Relaxed structures: Fd-3m Si(100) on Cmc21 Bi2GeO5(100)

2 cells of Si(100) on 1 of Bi2GeO5(100), with [010] along [001]; the film is strained by +1.0% and −1.4% in the plane and +0.2% along its normal. The learned potential PET-MAD placed the film on the substrate, for up to three pairs of terminations. DFT then relaxed up to 6 Å on each side of the interface, with the rest of the substrate held and the rest of the film rigid, and the same atoms of each slab alone.

The strained slab of Fd-3m Si(100) alone (H4Si34), relaxed in r2SCAN+rVV10:
38
Lattice="5.356 0 0 0 5.4836 0 0 0 35.84" pbc="T T F"
Si 2.826 0.434 6.157
Si 4.374 2.026 6.836
Si 3.692 4.169 7.534
Si 1.127 1.297 7.575
Si 2.355 2.769 8.952
Si 5.153 5.37 8.957
Si 3.76 1.333 10.266
Si 1.084 4.078 10.398
Si 5.095 2.707 11.695
Si 2.417 5.449 11.695
Si 1.078 1.336 13.056
Si 3.756 4.078 13.056
Si 2.417 2.707 14.417
Si 5.095 5.449 14.417
Si 3.756 1.336 15.778
Si 1.078 4.078 15.778
Si 5.095 2.707 17.139
Si 2.417 5.449 17.139
Si 1.078 1.336 18.5
Si 3.756 4.078 18.5
Si 2.417 2.707 19.861
Si 5.095 5.449 19.861
Si 3.756 1.336 21.222
Si 1.078 4.078 21.222
Si 5.095 2.707 22.583
Si 2.417 5.449 22.583
Si 1.077 1.336 23.939
Si 3.755 4.078 23.939
Si 2.433 2.692 25.298
Si 5.111 5.434 25.298
Si 3.775 1.32 26.657
Si 1.097 4.062 26.657
Si 2.203 0.176 27.951
Si 4.881 2.918 27.951
H 1.147 1.192 28.18
H 3.824 3.934 28.18
H 5.298 2.538 29.323
H 2.62 5.279 29.323
